Relaxed structures from a DFT study of S at the Σ5 (210)[001] symmetric tilt grain boundary in fcc Rh

They can include metastable forms and reference structures, such as a clean host or a free molecule. Learned potentials proposed many of the starting structures, and made any amorphous part.

A periodic cell (Rh150S), relaxed in r2SCAN with the first 25 atoms held:
151
Lattice="9.5015 -4.2492 0 0 8.4984 0 0 0 26.248" pbc="T T T"
Rh 6.651 -1.635 1.146
Rh 0.95 2.614 1.146
Rh 4.751 2.614 1.146
Rh 8.551 2.614 1.146
Rh 2.85 6.863 1.146
Rh 8.551 -3.368 1.787
Rh 2.85 0.881 1.787
Rh 6.651 0.881 1.787
Rh 0.95 5.13 1.787
Rh 4.751 5.13 1.787
Rh 8.551 -3.421 24.378
Rh 2.85 0.828 24.378
Rh 6.651 0.828 24.378
Rh 0.95 5.077 24.378
Rh 4.751 5.077 24.378
Rh 6.651 -1.704 25.025
Rh 0.95 2.545 25.025
Rh 4.751 2.545 25.025
Rh 8.551 2.545 25.025
Rh 2.85 6.794 25.025
Rh 0.95 0.021 26.214
Rh 4.751 0.021 26.214
Rh 8.551 0.021 26.214
Rh 2.85 4.27 26.214
Rh 6.651 4.27 26.214
Rh 4.752 -0.82 2.682
Rh 8.551 -0.818 2.678
Rh 2.851 3.431 2.678
Rh 6.651 3.429 2.682
Rh 0.95 7.678 2.682
Rh 6.651 -2.546 3.562
Rh 0.949 1.704 3.558
Rh 4.75 1.704 3.562
Rh 8.55 1.704 3.564
Rh 2.851 5.953 3.564
Rh 2.85 0.018 4.359
Rh 6.65 0.019 4.361
Rh 0.949 4.271 4.354
Rh 4.75 4.268 4.36
Rh 8.55 4.267 4.359
Rh 4.751 -1.688 5.225
Rh 8.55 -1.686 5.219
Rh 2.851 2.564 5.219
Rh 6.65 2.561 5.225
Rh 0.95 6.809 5.227
Rh 0.95 0.868 6.076
Rh 4.748 0.865 6.094
Rh 8.551 0.864 6.099
Rh 2.85 5.114 6.099
Rh 6.654 5.114 6.093
Rh 2.849 -0.827 6.883
Rh 6.65 -0.826 6.884
Rh 0.95 3.431 6.869
Rh 4.751 3.424 6.885
Rh 8.552 3.422 6.884
Rh 8.557 -2.522 7.749
Rh 2.845 1.727 7.748
Rh 6.651 1.72 7.76
Rh 0.951 5.969 7.77
Rh 4.751 5.97 7.76
Rh 0.95 0.028 8.599
Rh 4.753 0.016 8.613
Rh 8.551 0.017 8.624
Rh 2.85 4.266 8.624
Rh 6.648 4.265 8.613
Rh 6.652 -1.67 9.423
Rh 0.949 2.574 9.395
Rh 4.75 2.579 9.423
Rh 8.539 2.575 9.425
Rh 2.863 6.824 9.424
Rh 8.529 -3.374 10.279
Rh 2.873 0.875 10.278
Rh 6.645 0.85 10.301
Rh 0.949 5.067 10.332
Rh 4.757 5.1 10.301
Rh 0.951 7.579 11.075
Rh 4.77 -0.857 11.17
Rh 8.514 -0.848 11.208
Rh 2.888 3.402 11.208
Rh 6.631 3.393 11.171
Rh 0.951 1.812 11.84
Rh 6.626 -2.56 11.878
Rh 8.518 1.647 11.888
Rh 4.775 1.689 11.878
Rh 2.882 5.896 11.887
S 0.951 -0.076 13.085
Rh 3.145 -0.073 13.083
Rh 6.632 -0.052 13.087
Rh 0.952 4.236 13.085
Rh 4.772 4.198 13.086
Rh 8.258 4.177 13.083
Rh 6.625 -2.585 14.29
Rh 8.523 1.625 14.277
Rh 4.777 1.664 14.29
Rh 0.951 1.798 14.326
Rh 2.881 5.873 14.277
Rh 4.77 -0.88 14.993
Rh 8.513 -0.87 14.957
Rh 2.892 3.379 14.957
Rh 6.634 3.37 14.993
Rh 0.951 7.553 15.087
Rh 0.95 5.039 15.833
Rh 8.53 -3.402 15.885
Rh 2.872 0.848 15.885
Rh 6.647 0.823 15.862
Rh 4.756 5.072 15.863
Rh 6.652 -1.701 16.742
Rh 4.751 2.549 16.742
Rh 8.54 2.543 16.74
Rh 2.862 6.792 16.74
Rh 0.95 2.542 16.772
Rh 8.552 -0.018 17.54
Rh 2.851 4.231 17.541
Rh 0.951 -0.007 17.564
Rh 4.754 -0.018 17.55
Rh 6.649 4.231 17.551
Rh 8.556 -2.559 18.417
Rh 2.846 1.69 18.417
Rh 6.651 1.684 18.405
Rh 0.951 5.931 18.396
Rh 4.751 5.933 18.405
Rh 2.849 -0.869 19.281
Rh 6.65 -0.867 19.281
Rh 0.95 3.39 19.298
Rh 4.751 3.382 19.28
Rh 8.553 3.38 19.282
Rh 0.951 0.823 20.086
Rh 4.749 0.82 20.069
Rh 8.552 0.82 20.064
Rh 2.851 5.069 20.064
Rh 6.654 5.069 20.069
Rh 4.752 -1.734 20.942
Rh 8.55 -1.732 20.948
Rh 2.852 2.518 20.948
Rh 6.651 2.516 20.942
Rh 0.951 6.763 20.941
Rh 2.85 -0.033 21.808
Rh 6.651 -0.031 21.807
Rh 0.95 4.22 21.814
Rh 4.751 4.218 21.807
Rh 8.552 4.217 21.808
Rh 6.652 -2.598 22.6
Rh 0.95 1.651 22.605
Rh 4.75 1.651 22.6
Rh 8.551 1.651 22.599
Rh 2.852 5.901 22.599
Rh 4.752 -0.871 23.486
Rh 8.551 -0.869 23.49
Rh 2.852 3.381 23.49
Rh 6.651 3.379 23.486
Rh 0.951 7.627 23.486

A periodic cell (Rh150S), relaxed in r2SCAN with the first 25 atoms held:
151
Lattice="9.5015 -4.2492 0 0 8.4984 0 0 0 26.248" pbc="T T T"
Rh 6.651 -1.635 1.146
Rh 0.95 2.614 1.146
Rh 4.751 2.614 1.146
Rh 8.551 2.614 1.146
Rh 2.85 6.863 1.146
Rh 8.551 -3.368 1.787
Rh 2.85 0.881 1.787
Rh 6.651 0.881 1.787
Rh 0.95 5.13 1.787
Rh 4.751 5.13 1.787
Rh 8.551 -3.421 24.378
Rh 2.85 0.828 24.378
Rh 6.651 0.828 24.378
Rh 0.95 5.077 24.378
Rh 4.751 5.077 24.378
Rh 6.651 -1.704 25.025
Rh 0.95 2.545 25.025
Rh 4.751 2.545 25.025
Rh 8.551 2.545 25.025
Rh 2.85 6.794 25.025
Rh 0.95 0.021 26.214
Rh 4.751 0.021 26.214
Rh 8.551 0.021 26.214
Rh 2.85 4.27 26.214
Rh 6.651 4.27 26.214
Rh 4.75 -0.818 2.683
Rh 8.552 -0.819 2.683
Rh 2.851 3.431 2.684
Rh 6.651 3.432 2.684
Rh 0.95 7.681 2.684
Rh 6.65 -2.543 3.568
Rh 0.951 1.706 3.568
Rh 4.751 1.707 3.567
Rh 8.551 1.708 3.564
Rh 2.85 5.956 3.567
Rh 2.851 0.023 4.366
Rh 6.65 0.021 4.362
Rh 0.95 4.271 4.362
Rh 4.748 4.272 4.367
Rh 8.551 4.272 4.366
Rh 4.75 -1.684 5.231
Rh 8.551 -1.682 5.231
Rh 2.85 2.566 5.231
Rh 6.649 2.567 5.23
Rh 0.951 6.817 5.229
Rh 0.95 0.87 6.106
Rh 4.752 0.871 6.105
Rh 8.551 0.878 6.086
Rh 2.85 5.12 6.105
Rh 6.652 5.119 6.106
Rh 2.85 -0.818 6.895
Rh 6.654 -0.816 6.889
Rh 0.947 3.433 6.889
Rh 4.751 3.431 6.895
Rh 8.551 3.429 6.891
Rh 8.552 -2.518 7.771
Rh 2.853 1.73 7.769
Rh 6.656 1.732 7.77
Rh 0.945 5.981 7.769
Rh 4.749 5.979 7.77
Rh 0.951 0.024 8.639
Rh 4.76 0.026 8.626
Rh 8.552 0.028 8.625
Rh 2.842 4.275 8.626
Rh 6.65 4.274 8.639
Rh 6.641 -1.657 9.418
Rh 0.96 2.592 9.418
Rh 4.753 2.588 9.438
Rh 8.551 2.589 9.442
Rh 2.848 6.837 9.438
Rh 8.551 -3.402 10.286
Rh 2.865 0.859 10.298
Rh 6.65 0.875 10.319
Rh 0.951 5.125 10.319
Rh 4.735 5.107 10.299
Rh 4.733 -0.828 11.212
Rh 8.551 -0.811 11.184
Rh 2.868 3.422 11.212
Rh 6.631 3.393 11.213
Rh 0.97 7.643 11.211
Rh 6.571 -2.565 11.865
Rh 1.031 1.684 11.866
Rh 4.739 1.694 11.887
Rh 8.551 1.723 11.898
Rh 2.863 5.945 11.887
S 8.552 -2.008 13.065
Rh 2.849 -0.011 13.085
Rh 6.551 0.084 13.08
Rh 4.754 4.239 13.086
Rh 8.553 4.204 13.102
Rh 1.051 4.335 13.08
Rh 6.576 -2.624 14.314
Rh 1.024 1.622 14.315
Rh 4.735 1.646 14.284
Rh 8.551 1.671 14.271
Rh 2.864 5.895 14.284
Rh 4.737 -0.871 14.949
Rh 2.864 3.377 14.949
Rh 8.552 -0.862 14.973
Rh 6.63 3.348 14.955
Rh 0.972 7.597 14.956
Rh 6.651 0.83 15.844
Rh 0.95 5.08 15.845
Rh 8.55 -3.449 15.877
Rh 2.866 0.812 15.867
Rh 4.735 5.062 15.867
Rh 6.641 -1.706 16.747
Rh 0.958 2.543 16.747
Rh 4.751 2.538 16.727
Rh 8.551 2.538 16.723
Rh 2.85 6.788 16.727
Rh 0.952 -0.027 17.529
Rh 4.76 -0.024 17.537
Rh 8.552 -0.024 17.537
Rh 2.842 4.225 17.537
Rh 6.65 4.222 17.528
Rh 8.551 -2.569 18.396
Rh 2.852 1.679 18.398
Rh 6.656 1.68 18.396
Rh 0.945 5.929 18.396
Rh 4.749 5.928 18.398
Rh 2.85 -0.872 19.27
Rh 6.655 -0.87 19.276
Rh 0.946 3.379 19.275
Rh 4.751 3.377 19.269
Rh 8.551 3.375 19.274
Rh 0.95 0.814 20.057
Rh 4.752 0.815 20.057
Rh 8.552 0.822 20.077
Rh 2.849 5.064 20.057
Rh 6.652 5.063 20.057
Rh 4.751 -1.737 20.937
Rh 8.552 -1.736 20.938
Rh 2.851 2.512 20.936
Rh 6.649 2.513 20.937
Rh 0.952 6.763 20.938
Rh 2.851 -0.034 21.801
Rh 6.651 -0.035 21.805
Rh 0.95 4.215 21.805
Rh 4.749 4.216 21.801
Rh 8.551 4.216 21.801
Rh 6.65 -2.601 22.595
Rh 0.951 1.649 22.595
Rh 4.752 1.65 22.595
Rh 8.552 1.651 22.598
Rh 2.851 5.899 22.596
Rh 4.751 -0.872 23.484
Rh 8.552 -0.872 23.485
Rh 2.852 3.377 23.484
Rh 6.651 3.378 23.484
Rh 0.951 7.627 23.485

A periodic cell (Rh149S), relaxed in r2SCAN with the first 25 atoms held:
150
Lattice="9.5015 -4.2492 0 0 8.4984 0 0 0 26.248" pbc="T T T"
Rh 6.651 -1.635 1.146
Rh 0.95 2.614 1.146
Rh 4.751 2.614 1.146
Rh 8.551 2.614 1.146
Rh 2.85 6.863 1.146
Rh 8.551 -3.368 1.787
Rh 2.85 0.881 1.787
Rh 6.651 0.881 1.787
Rh 0.95 5.13 1.787
Rh 4.751 5.13 1.787
Rh 8.551 -3.421 24.378
Rh 2.85 0.828 24.378
Rh 6.651 0.828 24.378
Rh 0.95 5.077 24.378
Rh 4.751 5.077 24.378
Rh 6.651 -1.704 25.025
Rh 0.95 2.545 25.025
Rh 4.751 2.545 25.025
Rh 8.551 2.545 25.025
Rh 2.85 6.794 25.025
Rh 0.95 0.021 26.214
Rh 4.751 0.021 26.214
Rh 8.551 0.021 26.214
Rh 2.85 4.27 26.214
Rh 6.651 4.27 26.214
Rh 4.75 -0.82 2.695
Rh 8.552 -0.823 2.7
Rh 2.851 3.427 2.699
Rh 6.652 3.429 2.696
Rh 0.95 7.677 2.695
Rh 6.651 -2.544 3.58
Rh 0.95 1.703 3.582
Rh 4.75 1.705 3.581
Rh 8.552 1.703 3.58
Rh 2.85 5.953 3.581
Rh 2.85 0.019 4.381
Rh 6.65 0.018 4.384
Rh 0.95 4.264 4.392
Rh 4.751 4.267 4.384
Rh 8.551 4.268 4.382
Rh 4.749 -1.688 5.25
Rh 0.95 6.811 5.249
Rh 8.551 -1.69 5.259
Rh 2.85 2.559 5.258
Rh 6.652 2.56 5.25
Rh 0.951 0.863 6.136
Rh 4.747 0.865 6.13
Rh 8.554 0.859 6.133
Rh 2.849 5.109 6.133
Rh 6.655 5.114 6.13
Rh 2.848 -0.827 6.919
Rh 6.647 -0.826 6.923
Rh 0.95 3.412 6.946
Rh 4.754 3.424 6.923
Rh 8.554 3.422 6.919
Rh 8.559 -2.529 7.817
Rh 2.844 1.72 7.817
Rh 6.652 1.725 7.795
Rh 0.951 5.974 7.797
Rh 4.751 5.973 7.794
Rh 0.95 0.021 8.685
Rh 4.743 0.018 8.664
Rh 8.557 0.014 8.673
Rh 2.846 4.263 8.674
Rh 6.66 4.269 8.665
Rh 6.654 -1.668 9.465
Rh 0.951 2.555 9.541
Rh 4.748 2.581 9.465
Rh 8.554 2.584 9.463
Rh 2.848 6.833 9.463
Rh 6.645 0.861 10.335
Rh 0.95 5.108 10.345
Rh 4.757 5.111 10.335
Rh 8.564 -3.399 10.396
Rh 2.838 0.85 10.395
Rh 4.759 -0.842 11.246
Rh 8.536 -0.848 11.248
Rh 2.868 3.401 11.247
Rh 6.643 3.407 11.246
Rh 0.951 7.65 11.278
Rh 6.647 -2.56 11.896
Rh 4.756 1.689 11.896
Rh 8.527 1.669 11.885
Rh 2.876 5.919 11.885
Rh 0.951 1.632 12.139
Rh 0.951 4.404 13.033
Rh 2.892 -0.069 13.064
Rh 6.629 -0.009 13.076
Rh 4.775 4.24 13.077
Rh 8.511 4.18 13.064
S 0.946 2.442 14.216
Rh 6.636 -2.597 14.26
Rh 4.763 1.651 14.26
Rh 8.52 1.723 14.265
Rh 2.88 5.972 14.265
Rh 4.772 -0.853 14.917
Rh 8.513 -0.848 14.879
Rh 2.887 3.398 14.877
Rh 6.632 3.397 14.917
Rh 0.951 7.641 14.902
Rh 8.565 -3.434 15.756
Rh 2.836 0.814 15.756
Rh 6.651 0.864 15.828
Rh 0.95 5.143 15.826
Rh 4.75 5.112 15.827
Rh 0.949 2.553 16.632
Rh 6.669 -1.674 16.692
Rh 4.731 2.575 16.692
Rh 8.552 2.577 16.703
Rh 2.849 6.826 16.704
Rh 0.95 0.002 17.468
Rh 4.749 0.008 17.498
Rh 8.544 0.007 17.503
Rh 2.856 4.256 17.502
Rh 6.652 4.257 17.497
Rh 8.562 -2.546 18.343
Rh 2.839 1.703 18.343
Rh 6.652 1.71 18.368
Rh 0.95 5.952 18.37
Rh 4.749 5.958 18.369
Rh 6.642 -0.848 19.233
Rh 0.949 3.397 19.227
Rh 4.759 3.401 19.233
Rh 2.85 -0.846 19.25
Rh 8.551 3.404 19.25
Rh 0.95 0.838 20.021
Rh 4.748 0.839 20.031
Rh 8.552 0.834 20.033
Rh 2.85 5.083 20.033
Rh 6.654 5.088 20.031
Rh 4.751 -1.718 20.917
Rh 8.551 -1.723 20.907
Rh 2.851 2.526 20.907
Rh 6.651 2.531 20.917
Rh 0.95 6.781 20.917
Rh 2.85 -0.02 21.786
Rh 6.651 -0.021 21.782
Rh 0.95 4.224 21.777
Rh 4.75 4.229 21.781
Rh 8.551 4.23 21.785
Rh 6.651 -2.588 22.58
Rh 0.95 1.657 22.582
Rh 4.751 1.662 22.581
Rh 8.553 1.658 22.581
Rh 2.85 5.908 22.581
Rh 4.751 -0.866 23.473
Rh 8.551 -0.869 23.467
Rh 2.851 3.38 23.467
Rh 6.651 3.383 23.473
Rh 0.951 7.631 23.474

A periodic cell (Rh149S), relaxed in r2SCAN with the first 25 atoms held:
150
Lattice="9.5015 -4.2492 0 0 8.4984 0 0 0 26.248" pbc="T T T"
Rh 6.651 -1.635 1.146
Rh 0.95 2.614 1.146
Rh 4.751 2.614 1.146
Rh 8.551 2.614 1.146
Rh 2.85 6.863 1.146
Rh 8.551 -3.368 1.787
Rh 2.85 0.881 1.787
Rh 6.651 0.881 1.787
Rh 0.95 5.13 1.787
Rh 4.751 5.13 1.787
Rh 8.551 -3.421 24.378
Rh 2.85 0.828 24.378
Rh 6.651 0.828 24.378
Rh 0.95 5.077 24.378
Rh 4.751 5.077 24.378
Rh 6.651 -1.704 25.025
Rh 0.95 2.545 25.025
Rh 4.751 2.545 25.025
Rh 8.551 2.545 25.025
Rh 2.85 6.794 25.025
Rh 0.95 0.021 26.214
Rh 4.751 0.021 26.214
Rh 8.551 0.021 26.214
Rh 2.85 4.27 26.214
Rh 6.651 4.27 26.214
Rh 4.751 -0.818 2.696
Rh 8.552 -0.82 2.7
Rh 2.85 3.43 2.7
Rh 6.651 3.432 2.696
Rh 0.95 7.68 2.698
Rh 6.651 -2.539 3.582
Rh 0.95 1.708 3.584
Rh 4.75 1.71 3.582
Rh 8.552 1.708 3.584
Rh 2.85 5.958 3.584
Rh 2.85 0.026 4.383
Rh 6.649 0.025 4.386
Rh 0.95 4.273 4.39
Rh 4.752 4.275 4.386
Rh 8.551 4.274 4.384
Rh 4.749 -1.679 5.253
Rh 8.55 -1.678 5.259
Rh 2.851 2.571 5.26
Rh 6.651 2.57 5.253
Rh 0.95 6.819 5.255
Rh 0.95 0.876 6.139
Rh 4.75 0.875 6.134
Rh 8.552 0.873 6.14
Rh 2.85 5.122 6.14
Rh 6.651 5.125 6.134
Rh 2.848 -0.813 6.924
Rh 6.651 -0.814 6.927
Rh 0.95 3.428 6.938
Rh 4.75 3.435 6.926
Rh 8.554 3.436 6.925
Rh 8.551 -2.512 7.808
Rh 2.851 1.737 7.808
Rh 6.656 1.737 7.803
Rh 0.95 5.986 7.81
Rh 4.746 5.986 7.802
Rh 0.95 0.031 8.676
Rh 4.747 0.029 8.665
Rh 8.557 0.025 8.688
Rh 2.845 4.274 8.688
Rh 6.655 4.279 8.665
Rh 6.655 -1.665 9.47
Rh 0.95 2.603 9.521
Rh 4.747 2.585 9.471
Rh 8.552 2.595 9.469
Rh 2.85 6.844 9.469
Rh 6.651 0.868 10.346
Rh 4.751 5.118 10.345
Rh 8.556 -3.373 10.415
Rh 2.846 0.876 10.414
Rh 0.95 5.126 10.375
Rh 4.761 -0.818 11.247
Rh 6.641 3.431 11.248
Rh 8.535 -0.812 11.321
Rh 2.866 3.438 11.319
Rh 0.949 7.663 11.338
S 0.952 1.479 11.646
Rh 6.618 -2.533 11.916
Rh 4.784 1.716 11.915
Rh 8.524 1.708 11.902
Rh 2.877 5.957 11.902
Rh 6.634 -0.001 13.1
Rh 4.768 4.248 13.099
Rh 0.951 4.366 13.121
Rh 2.949 -0.076 13.152
Rh 8.453 4.173 13.152
Rh 0.948 1.712 13.893
Rh 6.649 -2.587 14.278
Rh 4.75 1.662 14.278
Rh 8.536 1.668 14.281
Rh 2.865 5.918 14.281
Rh 4.763 -0.861 14.929
Rh 8.556 -0.861 14.866
Rh 2.846 3.388 14.866
Rh 6.64 3.388 14.928
Rh 0.95 7.656 14.88
Rh 8.582 -3.404 15.764
Rh 2.818 0.846 15.764
Rh 6.651 0.838 15.824
Rh 0.95 5.088 15.806
Rh 4.75 5.087 15.825
Rh 0.949 2.539 16.608
Rh 6.657 -1.688 16.695
Rh 4.744 2.562 16.695
Rh 8.559 2.568 16.7
Rh 2.842 6.817 16.699
Rh 0.95 0.002 17.474
Rh 4.74 -0.002 17.494
Rh 8.56 -0.014 17.478
Rh 2.842 4.234 17.477
Rh 6.662 4.247 17.494
Rh 8.562 -2.554 18.346
Rh 2.839 1.695 18.346
Rh 6.653 1.697 18.365
Rh 0.95 5.944 18.363
Rh 4.748 5.946 18.365
Rh 2.848 -0.859 19.245
Rh 6.646 -0.859 19.234
Rh 0.95 3.384 19.221
Rh 4.755 3.39 19.234
Rh 8.553 3.39 19.245
Rh 0.95 0.827 20.024
Rh 4.747 0.83 20.027
Rh 8.551 0.823 20.022
Rh 2.851 5.072 20.022
Rh 6.655 5.079 20.028
Rh 4.751 -1.726 20.914
Rh 8.55 -1.727 20.907
Rh 2.852 2.522 20.907
Rh 6.652 2.522 20.914
Rh 0.95 6.771 20.915
Rh 2.849 -0.026 21.784
Rh 6.649 -0.027 21.781
Rh 0.95 4.219 21.772
Rh 4.752 4.222 21.781
Rh 8.552 4.224 21.784
Rh 6.651 -2.592 22.58
Rh 0.95 1.656 22.579
Rh 4.751 1.657 22.581
Rh 8.551 1.654 22.577
Rh 2.851 5.903 22.577
Rh 4.751 -0.869 23.471
Rh 8.551 -0.87 23.467
Rh 2.851 3.379 23.467
Rh 6.652 3.38 23.471
Rh 0.95 7.628 23.471

A periodic cell (Rh150S), relaxed in r2SCAN with the first 25 atoms held:
151
Lattice="9.5015 -4.2492 0 0 8.4984 0 0 0 26.248" pbc="T T T"
Rh 6.651 -1.635 1.146
Rh 0.95 2.614 1.146
Rh 4.751 2.614 1.146
Rh 8.551 2.614 1.146
Rh 2.85 6.863 1.146
Rh 8.551 -3.368 1.787
Rh 2.85 0.881 1.787
Rh 6.651 0.881 1.787
Rh 0.95 5.13 1.787
Rh 4.751 5.13 1.787
Rh 8.551 -3.421 24.378
Rh 2.85 0.828 24.378
Rh 6.651 0.828 24.378
Rh 0.95 5.077 24.378
Rh 4.751 5.077 24.378
Rh 6.651 -1.704 25.025
Rh 0.95 2.545 25.025
Rh 4.751 2.545 25.025
Rh 8.551 2.545 25.025
Rh 2.85 6.794 25.025
Rh 0.95 0.021 26.214
Rh 4.751 0.021 26.214
Rh 8.551 0.021 26.214
Rh 2.85 4.27 26.214
Rh 6.651 4.27 26.214
Rh 4.751 -0.819 2.682
Rh 8.551 -0.819 2.682
Rh 2.851 3.432 2.681
Rh 6.65 3.43 2.684
Rh 0.95 7.679 2.683
Rh 6.651 -2.545 3.565
Rh 0.95 1.706 3.562
Rh 4.749 1.706 3.566
Rh 8.549 1.705 3.567
Rh 2.85 5.954 3.568
Rh 2.849 0.02 4.362
Rh 6.648 0.022 4.362
Rh 0.949 4.271 4.363
Rh 4.75 4.27 4.365
Rh 8.549 4.269 4.362
Rh 4.751 -1.685 5.228
Rh 8.549 -1.683 5.224
Rh 2.85 2.566 5.226
Rh 6.652 2.563 5.231
Rh 0.948 6.813 5.23
Rh 0.948 0.875 6.082
Rh 4.75 0.869 6.1
Rh 8.55 0.867 6.107
Rh 2.848 5.115 6.104
Rh 6.655 5.115 6.103
Rh 2.842 -0.821 6.885
Rh 6.651 -0.822 6.888
Rh 0.945 3.426 6.887
Rh 4.752 3.428 6.891
Rh 8.555 3.428 6.894
Rh 8.554 -2.52 7.763
Rh 2.849 1.733 7.762
Rh 6.649 1.726 7.769
Rh 0.946 5.973 7.774
Rh 4.754 5.972 7.757
Rh 0.948 0.027 8.619
Rh 4.738 0.019 8.611
Rh 8.549 0.018 8.645
Rh 2.849 4.267 8.629
Rh 6.657 4.275 8.638
Rh 6.643 -1.66 9.422
Rh 0.947 2.582 9.426
Rh 4.753 2.586 9.435
Rh 8.537 2.587 9.426
Rh 2.863 6.824 9.413
Rh 8.539 -3.378 10.322
Rh 2.861 0.885 10.292
Rh 6.618 0.851 10.296
Rh 0.965 5.076 10.317
Rh 4.746 5.112 10.293
Rh 1.047 7.66 11.133
Rh 8.539 -0.903 11.223
Rh 4.72 -0.815 11.21
Rh 2.871 3.415 11.225
Rh 6.637 3.421 11.215
Rh 8.483 1.576 11.835
Rh 6.54 -2.501 11.865
Rh 1.004 1.734 11.882
Rh 4.749 1.696 11.888
Rh 2.887 5.916 11.89
Rh 8.433 -3.707 13.075
Rh 2.927 0.033 13.085
Rh 6.636 0.008 13.085
Rh 0.976 4.192 13.09
Rh 4.754 4.218 13.086
S 0.163 7.285 13.084
Rh 6.541 -2.533 14.302
Rh 8.497 1.547 14.331
Rh 1.008 1.699 14.287
Rh 4.753 1.66 14.281
Rh 2.885 5.878 14.278
Rh 8.543 -0.935 14.942
Rh 2.874 3.382 14.942
Rh 6.643 3.389 14.946
Rh 4.723 -0.848 14.953
Rh 1.052 7.626 15.035
Rh 8.543 -3.413 15.839
Rh 0.968 5.039 15.849
Rh 2.864 0.849 15.874
Rh 6.626 0.817 15.864
Rh 4.749 5.075 15.87
Rh 6.645 -1.698 16.742
Rh 0.949 2.543 16.739
Rh 4.758 2.547 16.729
Rh 8.54 2.548 16.739
Rh 2.867 6.785 16.752
Rh 0.951 -0.014 17.547
Rh 8.551 -0.024 17.521
Rh 2.852 4.226 17.536
Rh 6.66 4.234 17.526
Rh 4.743 -0.022 17.552
Rh 8.555 -2.564 18.402
Rh 2.852 1.69 18.403
Rh 6.652 1.683 18.396
Rh 0.949 5.929 18.392
Rh 4.757 5.929 18.408
Rh 2.845 -0.867 19.279
Rh 6.653 -0.868 19.277
Rh 0.948 3.379 19.279
Rh 4.755 3.381 19.274
Rh 8.558 3.382 19.272
Rh 0.95 0.826 20.08
Rh 4.753 0.819 20.063
Rh 8.553 0.817 20.056
Rh 2.85 5.066 20.059
Rh 6.656 5.065 20.059
Rh 4.753 -1.734 20.939
Rh 8.551 -1.732 20.942
Rh 2.853 2.517 20.941
Rh 6.654 2.514 20.937
Rh 0.951 6.764 20.937
Rh 2.851 -0.033 21.805
Rh 6.65 -0.032 21.806
Rh 0.95 4.218 21.805
Rh 4.752 4.217 21.803
Rh 8.551 4.215 21.805
Rh 6.653 -2.599 22.597
Rh 8.551 1.65 22.596
Rh 0.952 1.652 22.601
Rh 4.751 1.651 22.597
Rh 2.851 5.9 22.596
Rh 4.752 -0.871 23.485
Rh 8.552 -0.87 23.485
Rh 2.852 3.38 23.487
Rh 6.651 3.378 23.484
Rh 0.951 7.627 23.485
